Relaxed structures: I41/amd Sn(100) on Fm-3m Ir2P(100)

5 cells of Sn(100) on 6 of Ir2P(100), with [01-2] along [01-3]; the film is strained by +1.9% and −3.1% in the plane and +1.2% along its normal. The learned potential PET-MAD placed the film on the substrate, for up to three pairs of terminations. DFT then relaxed up to 6 Å on each side of the interface, with the rest of the substrate held and the rest of the film rigid, and the same atoms of each slab alone.

The interface (Ir60P30Sn40), relaxed in r2SCAN+rVV10:
130
Lattice="3.911 7.822 0 -7.822 7.822 0 0 0 38.4" pbc="T T F"
P -1.955 5.864 7.538
P 1.956 5.864 7.538
P -5.866 9.775 7.538
P -1.955 9.775 7.538
P 1.956 9.775 7.538
P -1.955 13.686 7.538
Ir 0.002 1.953 8.785
Ir -1.953 3.909 8.784
Ir -3.909 5.864 8.785
Ir 0.002 5.864 8.785
Ir -5.864 7.82 8.784
Ir -1.953 7.82 8.784
Ir 1.958 7.82 8.784
Ir -3.909 9.775 8.785
Ir 0.002 9.775 8.785
Ir -5.864 11.731 8.784
Ir -1.953 11.731 8.784
Ir -3.909 13.686 8.785
P -3.909 3.911 10.167
P 0.002 3.911 10.167
P -7.82 7.822 10.167
P -3.909 7.822 10.167
P 0.002 7.822 10.167
P -3.909 11.733 10.167
Ir 0.002 1.955 11.55
Ir -1.953 3.91 11.549
Ir -3.909 5.866 11.55
Ir 0.002 5.866 11.55
Ir -5.864 7.821 11.549
Ir -1.953 7.821 11.549
Ir 1.958 7.821 11.549
Ir -3.909 9.777 11.55
Ir 0.002 9.777 11.55
Ir -5.864 11.732 11.549
Ir -1.953 11.732 11.549
Ir -3.909 13.688 11.55
P -1.955 1.956 12.92
P -5.866 5.867 12.92
P -1.956 5.867 12.92
P 1.956 5.867 12.92
P -5.866 9.777 12.92
P -1.955 9.777 12.92
Ir 0 1.956 14.303
Ir -1.956 3.911 14.303
Ir 1.955 3.911 14.303
Ir -3.911 5.867 14.303
Ir 0 5.866 14.303
Ir -5.867 7.822 14.303
Ir -1.956 7.822 14.303
Ir 1.956 7.822 14.303
Ir -3.911 9.777 14.303
Ir 0 9.777 14.303
Ir -1.956 11.733 14.303
Ir -3.911 13.688 14.303
P 0.008 3.92 15.692
P -3.902 7.83 15.693
P 0 7.822 15.701
P 3.902 7.814 15.692
P -3.911 11.733 15.7
P -0.008 11.725 15.692
Ir -0.001 1.955 17.023
Ir -1.955 3.911 17.02
Ir -3.909 5.867 17.023
Ir -5.866 7.822 17.02
Ir 1.958 3.916 17.088
Ir 0.004 5.87 17.093
Ir -1.952 7.827 17.09
Ir 1.951 7.819 17.092
Ir -3.906 9.781 17.089
Ir -0.006 9.775 17.091
Ir -1.959 11.73 17.089
Ir -3.917 13.686 17.088
P -1.945 5.878 18.458
P 1.951 5.869 18.505
P -5.858 9.786 18.454
P -1.953 9.777 18.504
P 1.943 9.768 18.458
P -1.966 13.682 18.453
Ir -0.002 1.955 19.728
Ir -1.957 3.913 19.723
Ir -3.912 5.871 19.728
Ir -5.868 7.824 19.727
Ir 1.925 3.903 19.87
Ir -0.007 5.837 19.888
Ir -1.987 7.818 19.879
Ir 1.985 7.829 19.882
Ir -3.915 9.749 19.875
Ir 0.006 9.809 19.885
Ir -1.926 11.743 19.872
Ir -3.908 13.719 19.872
Sn -0.247 3.672 21.713
Sn -3.667 4.155 21.713
Sn -4.152 7.584 21.713
Sn -7.584 8.064 21.713
Sn 1.957 5.858 21.854
Sn -1.959 9.789 21.854
Sn -1.046 6.786 22.148
Sn 1.042 8.864 22.148
Sn -4.975 10.668 22.13
Sn -2.851 12.803 22.129
Sn -0.317 3.4 24.797
Sn -3.596 4.435 24.797
Sn -4.318 7.601 24.785
Sn -7.418 8.056 24.785
Sn 1.917 6.052 24.853
Sn -1.92 9.604 24.853
Sn -1.239 6.387 24.996
Sn 1.236 9.27 24.996
Sn -5.126 10.735 25.013
Sn -2.697 12.746 25.012
Sn -0.422 3.735 27.93
Sn -3.493 4.095 27.931
Sn 1.982 5.659 27.931
Sn -1.205 6.863 27.93
Sn -4.276 7.224 27.931
Sn -7.462 8.428 27.93
Sn 1.2 8.788 27.931
Sn -1.987 9.992 27.93
Sn -5.058 10.352 27.931
Sn -2.769 13.121 27.93
Sn -0.374 3.384 30.89
Sn -3.532 4.457 30.89
Sn 1.944 6.021 30.89
Sn -1.157 6.513 30.89
Sn -4.314 7.585 30.89
Sn -7.414 8.077 30.89
Sn 1.162 9.15 30.89
Sn -1.939 9.642 30.89
Sn -5.096 10.714 30.89
Sn -2.721 12.77 30.89

The strained slab of I41/amd Sn(100) alone (Sn40), relaxed in r2SCAN+rVV10:
40
Lattice="3.911 7.822 0 -7.822 7.822 0 0 0 22.4" pbc="T T F"
Sn -0.385 3.414 6.695
Sn -3.519 4.436 6.694
Sn 1.957 6.001 6.694
Sn -1.167 6.542 6.695
Sn -4.301 7.565 6.694
Sn -7.425 8.107 6.695
Sn 1.175 9.129 6.694
Sn -1.949 9.671 6.695
Sn -5.083 10.694 6.694
Sn -2.731 12.8 6.695
Sn -0.377 3.567 9.667
Sn -3.527 4.283 9.667
Sn 1.949 5.847 9.667
Sn -1.159 6.696 9.667
Sn -4.309 7.412 9.667
Sn -7.416 8.26 9.667
Sn 1.167 8.976 9.667
Sn -1.941 9.825 9.667
Sn -5.091 10.541 9.667
Sn -2.723 12.953 9.667
Sn -0.419 3.74 12.677
Sn -3.49 4.101 12.678
Sn 1.986 5.665 12.678
Sn -1.201 6.869 12.677
Sn -4.272 7.23 12.678
Sn -7.459 8.434 12.677
Sn 1.204 8.794 12.678
Sn -1.983 9.998 12.677
Sn -5.054 10.358 12.678
Sn -2.765 13.127 12.677
Sn -0.371 3.39 15.637
Sn -3.528 4.462 15.637
Sn 1.947 6.027 15.637
Sn -1.153 6.519 15.637
Sn -4.31 7.591 15.637
Sn -7.41 8.083 15.637
Sn 1.165 9.156 15.637
Sn -1.935 9.647 15.637
Sn -5.092 10.72 15.637
Sn -2.717 12.776 15.637
